Relaxed surfaces of La29Se3As24Te4 (C2/m)

Miller indices refer to the conventional cell with roughly a = 79.0 Å, b = 4.4 Å, c = 10.7 Å, beta = 94.9°. A slab's termination, or an adsorbate's site, needn't be the most stable one. Unless it was free, the lattice is the bulk crystal's, which may come from another functional.

A (511) slab (72 As, 87 La, 9 Se and 12 Te atoms), relaxed in r2SCAN+rVV10 with the first 60 atoms held:
180
Lattice="11.6018 0 0 0.8267 41.0708 0 0 0 27.0177" pbc="T T F"
Te 3.362 20.317 11.723
La 1.615 23.075 11.786
As 11.606 25.67 11.858
La 9.938 28.26 11.904
As 8.28 30.875 11.962
La 6.608 33.448 12.002
As 4.931 36.075 12.056
La 3.341 38.692 12.143
As 0.796 0.151 12.151
La 10.735 2.795 12.215
As 9.069 5.375 12.259
La 7.411 7.986 12.316
As 5.721 10.554 12.347
La 4.179 13.285 12.488
Te 2.538 16.072 12.604
La 0.72 18.735 12.608
As 10.806 21.417 12.746
La 9.144 24.062 12.811
As 7.466 26.679 12.861
La 5.801 29.268 12.909
As 4.135 31.885 12.964
La 2.491 34.435 13.009
Se 0.802 37.074 13.061
La 10.714 39.713 13.112
As 8.244 1.192 13.158
La 6.579 3.809 13.213
As 4.913 6.399 13.26
La 3.235 9.015 13.31
As 1.573 11.66 13.376
La 11.659 14.342 13.514
Te 9.841 17.005 13.517
La 8.2 19.792 13.633
As 6.658 22.524 13.775
La 4.968 25.091 13.805
As 3.31 27.703 13.862
La 1.644 30.283 13.907
As 11.583 32.926 13.971
La 9.865 35.456 13.978
As 8.275 38.073 14.066
La 6.597 40.7 14.119
As 4.099 2.202 14.159
La 2.441 4.817 14.217
As 0.774 7.407 14.264
La 10.764 10.002 14.336
Te 9.018 12.761 14.398
Se 5.838 18.53 14.73
La 4.259 20.926 14.757
As 2.482 23.503 14.754
La 0.832 26.109 14.813
As 10.767 28.717 14.865
La 9.1 31.292 14.907
As 7.445 33.916 14.969
La 5.771 36.503 15.012
La 1.615 0.643 15.117
As 4.097 39.09 15.055
As 11.549 3.218 15.16
La 9.883 5.826 15.212
As 8.233 8.432 15.271
La 6.456 11.01 15.267
Se 4.876 13.405 15.294
Te 4.915 21.792 7.59
Te 3.992 16.969 7.981
La 3.024 24.266 8.022
As 1.441 26.812 8.027
La 11.369 29.323 8.119
As 9.743 31.955 8.12
La 8.064 34.473 8.221
As 6.407 37.13 8.208
As 2.305 1.15 8.304
La 4.773 39.688 8.336
La 0.585 3.8 8.422
As 10.583 6.377 8.426
La 8.883 8.969 8.516
As 7.256 11.562 8.463
La 5.682 14.161 8.579
La 2.674 19.889 8.649
As 0.86 22.535 8.854
La 10.751 25.213 9.002
As 9.07 27.795 8.982
La 7.423 30.392 9.12
As 5.742 32.99 9.079
La 4.131 35.551 9.239
Se 2.404 38.161 9.18
As 9.87 2.285 9.286
La 12.353 40.822 9.336
La 8.217 4.909 9.419
As 6.547 7.497 9.393
La 4.892 10.112 9.5
As 3.251 12.803 9.511
Te 11.646 18.287 9.512
La 1.778 15.479 9.59
La 9.956 21.077 9.871
As 8.357 23.691 9.927
La 6.68 26.276 10.043
As 5 28.861 10.034
La 3.361 31.447 10.141
As 1.663 34.09 10.132
La 11.589 36.617 10.235
As 9.983 39.193 10.228
La 7.48 0.785 10.342
As 5.803 3.339 10.331
La 4.163 5.974 10.437
As 2.486 8.562 10.41
Te 10.786 13.869 10.4
La 0.922 11.158 10.555
Se 7.583 19.718 10.735
La 5.945 22.098 10.662
As 4.132 24.662 10.752
La 2.488 27.294 10.82
As 0.816 29.877 10.852
La 10.76 32.457 10.903
As 9.103 35.065 10.965
La 7.44 37.653 11.004
La 3.292 1.786 11.1
As 1.616 4.361 11.138
As 5.759 40.231 11.054
La 11.568 6.981 11.216
As 9.899 9.603 11.227
La 8.165 12.177 11.231
Se 6.489 14.599 11.2
Te 1.68 19.143 15.792
La 11.516 21.92 15.842
As 9.928 24.529 15.865
La 8.261 27.123 15.924
As 6.619 29.74 15.971
La 4.943 32.31 16.019
As 3.277 34.93 16.059
La 9.078 1.624 16.216
As 4.167 9.363 16.212
La 1.672 37.538 16.156
As 11.567 40.078 16.156
As 7.428 4.193 16.252
La 5.765 6.772 16.258
La 2.474 11.968 16.528
La 10.527 17.589 16.543
Te 0.815 14.827 16.599
As 9.053 20.222 16.575
La 7.416 22.879 16.613
As 5.765 25.548 16.671
La 4.087 28.121 16.684
As 2.434 30.757 16.779
La 0.783 33.275 16.772
Se 10.726 35.948 16.878
La 8.989 38.568 16.874
As 6.55 0.043 16.992
La 4.865 2.656 16.983
As 3.229 5.273 17.092
As 11.31 10.635 17.112
La 1.594 7.974 17.254
La 9.812 13.202 17.41
La 6.482 18.623 17.542
As 5.001 21.463 17.61
La 3.333 24.029 17.584
As 1.685 26.641 17.721
La 11.617 29.205 17.703
As 9.972 31.838 17.835
La 8.253 34.369 17.799
As 6.657 36.994 17.939
La 4.96 39.586 17.91
As 2.496 1.101 18.032
La 0.835 3.714 18
As 10.786 6.29 18.127
La 9.133 8.837 18.09
Te 8.423 16.017 18.121
Te 7.328 11.542 18.481
As 0.916 22.631 18.582
La 10.947 25.171 18.609
La 2.677 20.116 18.716
As 9.249 27.745 18.697
La 7.645 30.317 18.699
As 5.94 32.9 18.804
La 4.329 35.492 18.797
As 2.613 38.038 18.898
La 1.003 40.693 18.901
As 10.115 2.129 18.983
La 8.502 4.729 18.994
As 6.825 7.181 19.054
La 5.083 9.522 19.133
Se 2.369 10.222 19.199
Se 4.358 18.028 19.349

A (11-3) slab (96 As, 116 La, 12 Se and 16 Te atoms), relaxed in r2SCAN+rVV10 with the first 89 atoms held:
240
Lattice="17.0025 0 0 -3.9788 39.4436 0 0 0 26.6594" pbc="T T F"
Te 11.258 20.028 11.243
La 14.087 21.432 11.286
Te 0.022 22.696 11.46
As 5.679 25.389 11.543
La 2.906 24.13 11.572
La 8.511 26.595 11.584
As 11.326 27.87 11.606
La -2.839 29.12 11.655
As -0.013 30.382 11.69
La 2.822 31.617 11.737
As 5.65 32.892 11.774
La 8.481 34.119 11.815
As 11.311 35.423 11.857
La -2.843 36.6 11.917
As -0.042 37.907 11.923
As 9.625 0.943 12.037
La 12.426 2.25 12.043
La 2.802 39.147 11.98
As 15.274 3.427 12.103
La 1.102 4.732 12.145
As 3.933 5.958 12.186
La 6.76 7.234 12.224
As 9.596 8.468 12.27
La 12.422 9.73 12.306
As 15.259 10.98 12.354
La 1.071 12.255 12.376
As 3.904 13.461 12.417
La 6.677 14.721 12.388
Te 9.56 16.154 12.5
La 12.499 17.418 12.674
Te -1.675 18.823 12.718
La 6.731 22.683 12.739
Se 3.984 21.777 12.812
As 9.645 23.989 12.883
La 12.426 25.313 12.866
As -1.714 26.555 12.946
La 1.119 27.812 12.989
As 3.959 29.069 13.042
La 6.781 30.318 13.073
As 9.618 31.587 13.122
La 12.446 32.82 13.158
As -1.721 34.093 13.205
La 1.102 35.322 13.237
As 3.944 36.604 13.293
La 6.731 37.804 13.278
As 2.231 2.148 13.441
Se 9.6 39.097 13.367
La 16.447 0.947 13.455
La 5.073 3.429 13.497
As 7.897 4.659 13.528
La 10.732 5.931 13.575
As 13.56 7.164 13.611
La -0.606 8.433 13.661
As 2.216 9.682 13.691
La 5.057 10.939 13.744
As 7.889 12.196 13.788
As 13.533 14.762 13.85
La 10.752 13.439 13.867
Se 2.192 16.974 13.921
La -0.556 16.068 13.995
Te 7.851 19.929 14.016
La 10.679 21.333 14.06
Te 13.618 22.597 14.233
La -0.501 24.031 14.345
As 2.272 25.29 14.316
La 5.104 26.496 14.357
As 7.919 27.771 14.38
La 10.756 29.021 14.428
As 13.582 30.283 14.464
La -0.585 31.518 14.51
As 2.243 32.793 14.548
La 5.074 34.02 14.588
As 7.904 35.324 14.63
La 10.752 36.502 14.69
As -3.45 37.808 14.696
As 6.218 0.844 14.811
La 9.018 2.151 14.816
La -0.605 39.048 14.753
As 11.867 3.328 14.877
La 14.697 4.633 14.919
As 0.526 5.859 14.959
La 3.353 7.135 14.997
As 6.189 8.369 15.043
La 9.015 9.631 15.079
As 11.852 10.881 15.127
La 14.667 12.157 15.15
As 0.496 13.362 15.191
La 3.27 14.622 15.161
Te 6.153 16.055 15.274
Se 8.668 16.342 7.504
Se -0.21 39.3 7.931
La 6.459 0.948 8.045
As 9.224 2.218 8.006
La 12.006 3.41 8.099
As 14.787 4.696 8.074
As 3.404 7.227 8.147
La 0.619 5.938 8.178
As 9.061 9.745 8.233
La 6.267 8.455 8.257
La 11.895 10.988 8.347
As 14.668 12.274 8.35
As 3.258 14.611 8.398
La 6 15.933 8.4
Te 3.357 23.344 8.398
La 0.524 13.535 8.457
Te -1.834 20.413 8.47
Te 1.776 18.242 8.947
La 1.14 21.188 8.924
La 6.433 24.202 8.874
As 9.195 25.393 8.879
As -2.241 27.874 8.95
La 12.004 26.559 8.986
As 3.427 30.381 9.041
La 0.627 29.1 9.067
As 9.07 32.871 9.122
La 6.278 31.574 9.151
La 11.923 34.068 9.231
As -2.353 35.358 9.235
La 0.427 36.706 9.212
As 3.398 37.922 9.223
As 13.065 0.972 9.322
La 6.218 39.206 9.336
La 15.847 2.319 9.402
As 1.665 3.539 9.394
La 4.482 4.86 9.488
As 7.314 6.072 9.464
La 9.913 14.949 9.539
La 10.127 7.374 9.559
As 12.955 8.597 9.554
La 15.77 9.89 9.631
As 1.566 11.105 9.653
La 4.405 12.326 9.709
As 7.2 13.558 9.738
Te 12.919 16.306 9.658
La -1.18 17.578 9.853
Se 7.444 21.868 9.976
La 10.183 22.918 10.108
As 13.044 24.104 10.171
La -1.164 25.502 10.216
As 1.652 26.716 10.269
La 4.475 27.981 10.344
As 7.331 29.181 10.33
La 10.144 30.481 10.425
As 12.992 31.7 10.42
La 2.837 0.981 10.507
La -1.174 32.999 10.5
As 1.664 34.258 10.502
As 5.666 2.229 10.621
La 8.497 3.513 10.633
La 4.445 35.471 10.567
As 7.354 36.715 10.571
La 10.09 37.942 10.636
As 11.329 4.734 10.681
La 14.142 6.021 10.707
Se 12.938 39.186 10.661
As -0.04 7.25 10.765
La 2.777 8.532 10.791
As 5.623 9.73 10.853
La 8.439 11.058 10.873
As 11.248 12.358 10.915
La 14.101 13.567 10.98
Se 5.601 17.05 10.988
As -0.112 14.927 11.05
La 2.821 16.118 11.113
Te 11.894 18.67 15.548
La 9.058 17.278 15.599
La 3.351 22.636 15.613
As 6.284 23.83 15.686
Se 0.57 21.702 15.75
La 9.077 25.184 15.754
As 11.929 26.393 15.826
La -2.266 27.693 15.86
As 0.549 29.03 15.891
La 3.397 30.219 15.946
As 6.204 31.52 15.985
La 9.031 32.726 16.019
La 3.405 37.7 15.97
La 13.084 0.807 16.085
La 1.703 3.257 16.134
As 11.846 34.023 16.072
La -2.33 35.216 16.052
Se 6.232 39.008 16.1
As 15.831 2.039 16.185
La 7.383 5.776 16.216
As 0.535 36.574 16.228
As 4.513 4.518 16.265
As 10.191 7.039 16.33
La 13.041 8.269 16.305
As 15.847 9.565 16.412
La 1.699 10.766 16.388
As 4.518 12.031 16.471
La 7.333 13.234 16.523
As 10.13 14.62 16.593
La 13.001 15.812 16.631
Se -1.267 16.871 16.765
La 7.347 21.18 16.875
As -1.029 25.194 16.996
La 1.767 26.428 17.021
Te 10.257 22.444 17.079
As 4.605 27.652 17.082
La 7.405 28.863 17.101
La 13.262 23.806 17.205
As 10.217 30.159 17.183
La 13.047 31.373 17.168
La 1.687 33.885 17.231
As -1.149 32.695 17.278
La 7.335 36.432 17.31
La 5.682 2.197 17.407
As 4.475 35.285 17.372
As 10.115 37.78 17.431
La 12.947 38.989 17.371
As 8.456 3.349 17.541
La 11.264 4.673 17.503
As 2.854 0.783 17.619
As 14.087 5.862 17.618
La -0.103 7.172 17.583
As 2.742 8.355 17.694
La 5.544 9.645 17.669
As 8.41 10.858 17.788
La 11.178 12.166 17.757
La 4.977 17.59 17.777
Te 4.389 20.55 17.811
As 13.984 13.334 17.865
La -0.258 14.535 17.862
Te 2.812 15.402 18.341
Te 7.938 18.354 18.342
La 0.177 22.823 18.337
As 2.911 24.152 18.342
La 5.648 25.218 18.278
As 8.505 26.483 18.386
La 11.279 27.766 18.389
As -2.887 29.012 18.507
La -0.099 30.301 18.479
As 2.771 31.542 18.602
La 5.539 32.83 18.555
La 11.123 35.316 18.631
As 8.375 34.062 18.674
As -3.057 36.531 18.748
La -0.493 37.667 18.739
Se 14.511 22.422 19.243

A (11-3) slab (96 As, 116 La, 12 Se and 16 Te atoms), relaxed in r2SCAN+rVV10 with the first 90 atoms held:
240
Lattice="17.0025 0 0 -3.9788 39.4436 0 0 0 26.7123" pbc="T T F"
La 6.259 1.145 11.31
As 9.046 2.346 11.295
La 11.888 3.627 11.351
As 14.711 4.857 11.383
La 0.544 6.129 11.43
As 3.372 7.362 11.466
La 6.209 8.631 11.515
As 9.031 9.88 11.546
La 11.871 11.137 11.599
As 14.704 12.394 11.642
La 0.564 13.636 11.722
As 3.345 14.96 11.705
La 6.259 16.266 11.849
Se 9.006 17.172 11.776
Te 14.665 20.126 11.871
La 0.491 21.531 11.914
Te 3.43 22.795 12.088
La 6.313 24.228 12.2
As 9.086 25.488 12.171
La 11.918 26.694 12.212
As -2.269 27.969 12.234
La 0.568 29.219 12.283
As 3.394 30.481 12.319
La 6.23 31.715 12.365
As 9.057 32.991 12.402
La 11.888 34.217 12.443
As -2.284 35.522 12.485
La 0.564 36.699 12.545
As 3.365 38.006 12.551
La 6.209 39.246 12.608
As 13.032 1.042 12.665
La 15.833 2.349 12.671
As 1.679 3.526 12.732
La 4.509 4.83 12.773
As 7.34 6.057 12.814
La 10.168 7.333 12.852
As 13.003 8.567 12.898
La 15.829 9.829 12.934
As 1.664 11.079 12.982
La 4.479 12.354 13.004
As 7.311 13.56 13.045
La 10.084 14.82 13.016
Te 12.968 16.253 13.128
La -1.097 17.517 13.302
Te 1.732 18.922 13.346
Se 7.391 21.876 13.44
La 10.138 22.782 13.367
As 13.052 24.088 13.511
La -1.169 25.412 13.494
As 1.693 26.654 13.574
La 4.526 27.911 13.617
As 7.366 29.168 13.67
La 10.189 30.417 13.701
As 13.026 31.686 13.75
La -1.149 32.919 13.786
As 1.686 34.191 13.833
La 4.509 35.421 13.865
As 7.351 36.702 13.921
La 10.139 37.903 13.906
Se 13.007 39.196 13.995
La 2.851 1.046 14.083
As 5.639 2.247 14.069
La 8.481 3.528 14.125
As 11.304 4.758 14.156
La 14.139 6.03 14.203
As -0.036 7.263 14.239
La 2.801 8.532 14.289
As 5.624 9.781 14.319
La 8.464 11.038 14.372
As 11.297 12.295 14.416
La 14.159 13.538 14.495
As -0.062 14.861 14.478
Se 5.599 17.073 14.549
La 2.852 16.167 14.623
Te 11.258 20.028 14.644
La 14.087 21.432 14.688
Te 0.022 22.696 14.861
As 5.679 25.389 14.944
La 2.906 24.13 14.973
La 8.511 26.595 14.985
As 11.326 27.87 15.008
La -2.839 29.12 15.056
As -0.013 30.382 15.092
La 2.822 31.617 15.138
As 5.65 32.892 15.176
La 8.481 34.119 15.216
As 11.311 35.423 15.258
La -2.843 36.6 15.318
As -0.042 37.907 15.324
La 2.802 39.147 15.381
Se -2.197 24.11 7.662
La 0.404 23.153 8.012
As 3.159 24.136 8.122
La 5.838 25.533 8.117
As 8.588 26.781 8.113
Se 12.085 16.503 8.232
La 11.419 28.007 8.219
As -2.74 29.239 8.205
La 0.061 30.445 8.303
As 2.883 31.783 8.275
La 5.723 32.985 8.385
As 8.555 34.3 8.358
As -2.753 36.823 8.433
La 11.359 35.474 8.471
Se 2.825 39.318 8.515
As 12.49 2.368 8.641
La -0.01 37.95 8.556
La 9.759 1.134 8.697
As 1.146 4.87 8.723
La 15.348 3.595 8.764
As 6.799 7.367 8.82
La 4.018 6.082 8.855
La 9.674 8.593 8.935
As 12.467 9.876 8.909
La 15.323 11.098 9.026
As 1.088 12.386 9.026
Te 1.154 20.275 9.007
La 3.961 13.63 9.099
As 6.677 14.788 9.083
La 9.422 16.103 9.137
Te 6.966 22.86 9.206
La 4.138 21.55 9.275
La 9.753 24.379 9.448
La -1.72 26.709 9.355
As 12.392 25.69 9.515
As 1.126 28.065 9.496
La 3.936 29.396 9.616
As 6.772 30.621 9.588
La 9.59 31.888 9.702
As 12.438 33.128 9.663
As 1.091 35.657 9.734
Te 5.068 18.59 9.793
La -1.765 34.375 9.792
As 6.728 38.149 9.815
As 16.404 1.184 9.935
La 3.923 36.898 9.892
La 2.195 2.512 10.025
As 5.063 3.642 10.011
La 9.571 39.412 9.951
La 7.882 4.989 10.124
As 10.719 6.187 10.106
La 13.533 7.486 10.199
As -0.629 8.692 10.2
La 13.339 15.017 10.193
La 2.188 9.989 10.269
As 4.992 11.204 10.299
La 7.821 12.459 10.341
Te -0.663 16.345 10.327
As 10.622 13.662 10.385
La 13.662 23.076 10.394
La 2.254 17.588 10.537
Se 11.009 22.022 10.604
La 2.319 25.566 10.678
As 5.147 26.748 10.708
As -0.379 24.131 10.8
La 7.964 28.035 10.782
As 10.785 29.287 10.829
La 13.616 30.499 10.849
As -0.561 31.781 10.898
La 2.259 33.029 10.932
As 5.083 34.303 10.977
La 7.91 35.539 11.015
As 10.754 36.797 11.075
La -3.461 38.022 11.057
Se -0.585 39.283 11.163
As 9.618 0.95 15.474
La 12.426 2.236 15.51
As 15.277 3.429 15.572
La 1.105 4.714 15.626
As 3.929 5.958 15.661
La 6.763 7.208 15.709
As 9.589 8.461 15.754
La 12.411 9.711 15.794
As 15.226 10.993 15.851
La 1.044 12.211 15.869
As 3.822 13.506 15.943
La 6.612 14.665 15.898
Te 9.444 16.165 15.959
La 6.952 22.77 16.136
La 12.472 25.242 16.127
La 12.376 17.399 16.232
Te -1.762 18.781 16.189
As 9.761 23.916 16.192
La 1.174 27.823 16.242
As -1.728 26.502 16.257
As 3.991 28.968 16.366
La 6.792 30.196 16.385
La 12.48 32.747 16.441
As 9.633 31.546 16.457
As -1.701 34.068 16.542
La 1.152 35.275 16.527
As 3.97 36.559 16.617
La 6.758 37.758 16.598
La 16.499 0.871 16.716
Se 9.645 39.067 16.709
As 2.258 2.099 16.809
La 5.121 3.352 16.791
As 7.927 4.612 16.898
La 10.77 5.842 16.875
As 13.585 7.124 16.977
La -0.576 8.354 16.954
La 5.076 10.858 17.03
As 2.231 9.647 17.058
As 7.89 12.131 17.117
La 10.71 13.354 17.148
As 13.495 14.74 17.217
La -0.641 15.922 17.243
Se 2.083 17.018 17.368
La 10.713 21.396 17.508
Se 4.51 23.411 17.477
La -0.545 24.279 17.587
As 1.98 25.475 17.611
La 5.023 26.399 17.62
La 10.673 29.145 17.637
As 7.915 27.819 17.665
As 13.562 30.372 17.747
La -0.651 31.665 17.713
Te 13.633 22.686 17.757
As 2.217 32.885 17.824
La 5.012 34.155 17.788
As 7.91 35.424 17.921
La 10.689 36.624 17.866
As -3.526 37.891 17.987
La -0.633 39.155 17.961
As 6.138 0.925 18.081
La 8.969 2.228 18.07
As 11.83 3.422 18.188
La 14.637 4.755 18.169
As 0.473 5.958 18.283
La 3.289 7.266 18.255
La 8.928 9.759 18.344
As 6.121 8.476 18.365
La 14.539 12.307 18.434
La 8.259 17.841 18.351
As 11.771 10.993 18.456
As 0.342 13.477 18.536
Te 7.743 20.83 18.496
La 3.083 14.713 18.553
Te 11.235 18.515 18.946
Te 6.152 15.617 19.001

A (113) slab (96 As, 116 La, 12 Se and 16 Te atoms), relaxed in r2SCAN+rVV10 with the first 94 atoms held:
240
Lattice="17.0025 0 0 -0.5716 39.6397 0 0 0 27.4499" pbc="T T F"
La 12.989 7.42 11.565
La 3.324 21.7 11.642
As 15.812 8.664 11.683
Se 0.577 20.791 11.652
As 7.904 34.47 11.654
La 1.65 9.914 11.824
La 10.752 35.64 11.796
As 6.238 22.992 11.878
As 13.553 36.943 11.893
As 4.482 11.165 11.955
La 9.019 24.314 11.953
La 16.397 38.176 12.037
La 7.345 12.399 12.121
As 11.881 25.547 12.12
As 10.126 13.72 12.197
As 2.239 39.409 12.181
La 5.611 1.072 12.278
La 14.714 26.798 12.251
As 8.46 2.242 12.421
La 13.04 15.013 12.432
Se 15.787 15.922 12.422
As 0.552 28.049 12.392
La 3.374 29.293 12.51
La 11.29 3.541 12.554
As 6.211 30.555 12.648
As 14.121 4.761 12.68
Te 4.443 18.863 12.724
La -0.054 6.031 12.807
La 9.039 31.782 12.77
As 2.781 7.26 12.939
La 7.272 20.261 12.866
As 11.874 33.048 12.906
La 14.697 34.273 13.023
La 5.608 8.516 13.064
Te 10.21 21.51 13.127
As 8.444 9.76 13.199
As 0.537 35.547 13.169
La 3.324 36.746 13.239
La 11.26 11.03 13.311
La 13.094 22.931 13.339
As 14.092 12.23 13.436
As 15.867 24.19 13.398
Se 6.192 38.03 13.417
La -0.138 13.489 13.495
La 1.697 25.39 13.523
As 4.512 26.66 13.635
La 9.06 39.314 13.596
As 12.419 0.873 13.665
Te 2.746 14.91 13.707
La 15.261 2.147 13.811
La 7.349 27.904 13.771
As 1.083 3.371 13.928
As 10.175 29.16 13.895
La 5.684 16.159 13.969
La 13.01 30.389 14.027
La 3.918 4.637 14.064
Te 8.513 17.557 14.111
As 6.745 5.865 14.187
As 15.838 31.659 14.154
La 9.582 7.127 14.325
La 1.666 32.879 14.28
As 12.405 8.371 14.442
Se 14.172 20.498 14.412
La -0.083 21.407 14.402
As 4.496 34.178 14.413
La 15.245 9.622 14.583
As 2.83 22.7 14.638
La 7.345 35.348 14.556
As 1.075 10.873 14.715
La 5.612 24.021 14.713
As 10.146 36.65 14.653
La 12.99 37.883 14.797
La 3.937 12.106 14.881
As 8.474 25.255 14.879
As 15.834 39.116 14.941
La 2.204 0.78 15.038
As 6.719 13.427 14.956
La 11.307 26.506 15.011
As 5.053 1.95 15.181
La 9.632 14.72 15.192
Se 12.38 15.629 15.182
As 14.147 27.756 15.151
La 7.883 3.248 15.314
La -0.033 29 15.269
As 10.714 4.469 15.44
As 2.804 30.262 15.407
Te 1.036 18.57 15.483
La 5.631 31.49 15.53
La 13.541 5.739 15.567
La 3.865 19.968 15.625
As 16.377 6.967 15.699
As 8.467 32.756 15.666
La 2.2 8.223 15.823
La 11.29 33.98 15.783
La 3.325 23.651 7.804
As 5.924 24.696 7.932
La 8.734 25.799 8.128
La 16.855 0.214 8.159
As 2.42 1.348 8.228
As 11.451 27.123 8.176
La 5.249 2.543 8.433
La 14.277 28.323 8.379
As 0.061 29.628 8.433
As 7.998 3.797 8.48
La 2.894 30.832 8.64
La 10.84 5.029 8.701
Se 4.068 21.182 8.731
As 5.704 32.132 8.705
As 13.598 6.326 8.774
Se 1.857 15.498 8.832
La 8.517 33.333 8.935
La 16.458 7.569 8.99
As 2.246 8.834 9.046
As 11.318 34.646 8.988
La 6.864 22.113 9.084
As -0.089 37.22 9.087
As 9.713 23.236 9.158
La 14.085 35.8 9.205
La 5.1 10.068 9.254
As 7.868 11.329 9.337
La 12.48 24.638 9.353
As 15.346 25.82 9.398
La 2.845 38.437 9.426
As 6.253 -0.002 9.453
La 10.737 12.574 9.509
As 13.447 13.738 9.57
La 1.109 27.17 9.64
La 9.035 1.334 9.669
As 11.896 2.483 9.689
La 16.203 15.04 9.717
As 3.954 28.36 9.664
La 14.682 3.874 9.926
Te 7.982 19.21 9.851
La 6.755 29.655 9.871
As 9.594 30.881 9.923
As 0.51 5.069 9.968
Te 13.72 21.794 10.15
La 12.394 32.136 10.129
La 3.32 6.372 10.16
As 6.155 7.575 10.242
La 10.877 20.495 10.206
As 15.256 33.398 10.168
La 8.974 8.863 10.416
As 2.325 24.43 10.425
La 1.061 34.657 10.392
As 3.942 35.867 10.426
As 11.778 10.065 10.529
Te 11.875 17.57 10.639
La 16.478 23.249 10.626
La 6.694 37.082 10.625
As 15.83 1.116 10.743
La 14.603 11.329 10.663
La 3.123 13.9 10.699
La 5.146 25.753 10.735
Se 9.565 38.314 10.695
As 0.404 12.512 10.78
As 7.965 26.934 10.765
Te 6.135 15.191 10.909
La 10.779 28.217 10.931
La 12.39 39.612 10.918
La 1.693 2.459 11.011
As 13.606 29.447 11.038
As 4.52 3.645 11.075
La 7.337 4.936 11.221
La 9.048 16.453 11.22
La 16.419 30.717 11.184
As 2.233 31.976 11.302
As 10.168 6.133 11.357
La 5.065 33.199 11.459
Te 6.845 21.22 15.826
As 5.013 9.477 16.033
As 12.55 23.933 16.023
As 14.113 35.263 15.957
La 9.752 22.603 16.12
Se 2.857 37.747 16.109
La 7.827 10.695 16.161
La 15.378 25.026 16.224
La -0.066 36.501 16.175
La 5.703 38.985 16.225
As 10.605 11.964 16.319
As 1.157 26.305 16.283
As 9.009 0.565 16.374
La 13.393 13.131 16.362
La 3.958 27.549 16.431
La 11.918 1.807 16.465
Te 16.223 14.6 16.498
As 14.697 3.012 16.612
As 6.798 28.855 16.563
La 0.532 4.273 16.705
La 9.64 30.057 16.666
As 12.464 31.339 16.835
As 3.365 5.553 16.872
La 2.128 15.861 16.898
Te 5.012 17.179 16.919
La 15.289 32.552 16.919
La 6.205 6.769 16.963
As 9.022 8.038 17.149
As 1.106 33.862 17.099
La 11.86 9.254 17.23
La 13.564 21.276 17.156
La 3.929 35.077 17.183
As 16.504 22.48 17.277
As 14.671 10.506 17.399
La 2.356 23.707 17.403
As 6.709 36.418 17.358
La 9.575 37.624 17.429
La 0.488 11.741 17.527
As 5.16 25.13 17.455
La 7.863 26.383 17.589
As 12.391 38.902 17.631
La 15.933 0.477 17.729
As 3.265 13.104 17.679
As 1.708 1.826 17.798
La 6.13 14.295 17.798
As 10.727 27.598 17.778
La 13.508 28.859 17.848
La 4.435 3.108 17.896
Se 8.856 15.367 17.98
Se 10.864 20.963 17.98
As 16.38 30.085 18.038
As 7.283 4.29 18.086
La 2.157 31.369 18.106
La 10.081 5.574 18.156
As 12.913 6.764 18.338
As 4.994 32.597 18.287
La 15.726 8.048 18.413
La 0.473 19.805 18.424
La 7.777 33.876 18.355
As 10.551 35.062 18.528
As 1.549 9.262 18.602
Te 3.336 20.983 18.629
La 13.305 36.344 18.615
La 4.311 10.597 18.711
Se 15.992 37.434 18.818
As 7.12 11.746 18.898
La 14.907 16.289 18.858
La 9.866 13.003 19.013
Te 14.494 19.243 19.421
Te 12.92 13.922 19.484
Te 0.879 16.772 19.617
